Relaxed surfaces of Co2PaGa (Fm-3m)

Miller indices refer to the conventional cell with roughly a = 6.2 Å. A slab's termination, or an adsorbate's site, needn't be the most stable one. Unless it was free, the lattice is the bulk crystal's, which may come from another functional.

A (110) slab (10 Co, 5 Ga and 5 Pa atoms, net moment 6.4 μB), relaxed in r2SCAN with the first 4 atoms held:
20
Lattice="4.4726 0 0 0 6.3252 0 0 0 24.4451" pbc="T T F"
Pa 0 0 12.223
Co 2.236 1.581 12.223
Ga 0 3.163 12.223
Co 2.236 4.744 12.223
Pa 0 0 7.644
Ga 0 3.163 7.821
Co 2.236 1.815 8.11
Co 2.236 4.51 8.11
Co 0 1.345 9.76
Co 0 4.98 9.76
Ga 2.236 0 9.924
Pa 2.236 3.163 10.045
Pa 2.236 3.163 14.4
Ga 2.236 0 14.521
Co 0 1.345 14.685
Co 0 4.98 14.685
Co 2.236 1.815 16.335
Co 2.236 4.51 16.335
Ga 0 3.163 16.625
Pa 0 0 16.802

A (100) slab (16 Co, 8 Ga and 8 Pa atoms, net moment 6.9 μB), relaxed in r2SCAN with the first 12 atoms held:
32
Lattice="4.4726 0 0 0 8.9451 0 0 0 28.1503" pbc="T T F"
Ga 0 0 12.494
Pa 2.236 2.236 12.494
Ga 0 4.473 12.494
Pa 2.236 6.709 12.494
Co 2.236 0 14.075
Co 0 2.236 14.075
Co 2.236 4.473 14.075
Co 0 6.709 14.075
Pa 0 0 15.656
Ga 2.236 2.236 15.656
Pa 0 4.473 15.656
Ga 2.236 6.709 15.656
Co 0 6.832 8.406
Co 2.236 0.248 8.883
Pa 0 4.804 8.978
Ga 2.236 2.579 9.408
Pa 0 0.512 9.509
Ga 2.236 6.88 9.458
Co 0 3.137 10.465
Co 2.236 4.652 10.843
Co 0 6.836 10.996
Co 2.236 8.871 11.368
Co 0 2.31 16.783
Co 2.236 4.345 17.155
Co 0 6.529 17.308
Co 2.236 8.044 17.685
Pa 2.236 1.724 18.641
Ga 0 4.301 18.692
Ga 0 8.603 18.743
Pa 2.236 6.378 19.172
Co 0 1.988 19.267
Co 2.236 4.35 19.744

A (331) slab (32 Co, 16 Ga and 16 Pa atoms, net moment 14.5 μB), relaxed in r2SCAN with the first 22 atoms held:
64
Lattice="8.9451 0 0 2.2363 9.7477 0 0 0 27.1087" pbc="T T F"
Co 2.236 5.643 11.74
Co 6.709 5.643 11.74
Ga 4.473 4.104 12.103
Ga 8.945 4.104 12.103
Co 2.236 2.565 12.466
Co 6.709 2.565 12.466
Pa 4.473 1.026 12.829
Pa 8.945 1.026 12.829
Co 4.473 9.235 13.192
Co 8.945 9.235 13.192
Ga 2.236 7.696 13.554
Ga 6.709 7.696 13.554
Co 4.473 6.156 13.917
Co 8.945 6.156 13.917
Pa 2.236 4.617 14.28
Pa 6.709 4.617 14.28
Co 4.473 3.078 14.643
Co 8.945 3.078 14.643
Ga 2.236 1.539 15.005
Ga 6.709 1.539 15.005
Co 0 0 15.368
Co 4.473 0 15.368
Ga 4.469 2.901 8.09
Pa 8.704 0.406 8.334
Pa 6.334 9.634 8.319
Co 5.92 0.975 8.463
Co 2.145 2.097 8.818
Ga 2.064 7.055 9.133
Co 4.721 8.3 9.1
Co 8.849 8.357 9.243
Ga 6.764 6.728 9.404
Pa 7.002 3.568 9.699
Co 5.199 4.704 9.699
Pa 2.204 3.95 9.803
Co 9.068 5.736 10.014
Co 2.337 9.238 10.214
Co 8.953 2.115 10.41
Co 4.411 2.033 10.466
Ga 6.725 0.642 10.736
Ga 2.255 0.564 10.751
Co 6.404 8.633 11.109
Pa 4.282 7.11 11.321
Pa 9.005 7.443 11.448
Pa 8.885 7.948 15.661
Pa 4.663 8.281 15.787
Co 2.541 6.759 16
Ga 8.929 5.002 16.372
Ga 4.453 5.08 16.358
Co 2.298 3.61 16.643
Co 6.701 3.528 16.699
Co 6.608 6.153 16.895
Co 8.822 9.655 17.094
Pa 4.505 1.694 17.306
Co 1.51 0.939 17.409
Pa 8.652 2.075 17.409
Ga 2.181 8.663 17.705
Co 9.042 7.034 17.865
Co 4.224 7.091 18.009
Ga 6.882 8.336 17.976
Co 4.564 3.547 18.291
Co 9.734 4.669 18.646
Pa 6.95 5.238 18.775
Pa 2.612 5.757 18.79
Ga 2.24 2.743 19.018

A (210) slab (32 Co, 16 Ga and 16 Pa atoms, net moment 13.3 μB), relaxed in r2SCAN with the first 20 atoms held:
64
Lattice="7.7467 0 0 -2.5822 11.5481 0 0 0 26.8148" pbc="T T F"
Co 2.582 0.577 11.993
Co 3.873 3.464 11.993
Co 5.164 6.351 11.993
Co -1.291 9.238 11.993
Ga 0 0 12.7
Pa 1.291 2.887 12.7
Ga 2.582 5.774 12.7
Pa 3.873 8.661 12.7
Co 6.456 2.31 13.407
Co 0 5.197 13.407
Co 1.291 8.084 13.407
Co 2.582 10.971 13.407
Ga 3.873 1.732 14.115
Pa 5.164 4.619 14.115
Ga -1.291 7.506 14.115
Pa 0 10.393 14.115
Co 1.291 1.155 14.822
Co 2.582 4.042 14.822
Co 3.873 6.929 14.822
Co 5.164 9.816 14.822
Ga 0.062 6.647 8.087
Pa 1.832 9.315 8.602
Ga 6.332 0.582 8.663
Co 1.4 4.678 8.725
Co 2.321 7.214 8.694
Pa -0.37 3.545 8.773
Co -0.825 8.608 9.457
Co 1.546 11.445 9.455
Co 5.015 2.692 9.635
Co 5.885 6.135 9.551
Ga 4.522 8.207 9.595
Pa -1.301 10.791 9.569
Pa 3.904 5.203 9.655
Ga 2.491 2.357 9.806
Co 0.427 1.054 10.392
Co 3.775 10.401 10.628
Co 1.194 4.468 11.113
Pa 0.114 6.895 11.142
Co 2.527 7.732 11.084
Pa 5.276 1.227 11.372
Ga 6.341 4.183 11.399
Ga 1.219 9.906 11.424
Ga 0.115 3.324 15.416
Pa 1.18 6.28 15.442
Ga 2.654 9.149 15.391
Pa 6.341 0.611 15.673
Co 5.262 3.039 15.701
Co 1.346 11.322 15.731
Co 0.098 8.653 16.186
Co 6.028 6.452 16.423
Ga 3.964 5.149 17.008
Pa 2.552 2.303 17.16
Co 1.44 4.814 17.18
Pa 5.174 8.263 17.246
Ga -0.648 10.848 17.22
Co 0.57 1.371 17.264
Co 2.328 7.609 17.36
Co 4.698 10.446 17.358
Pa 6.825 3.961 18.041
Co 4.135 0.292 18.121
Co 5.056 2.829 18.09
Ga 0.124 6.924 18.152
Pa 2.041 9.739 18.213
Ga 6.394 0.859 18.727
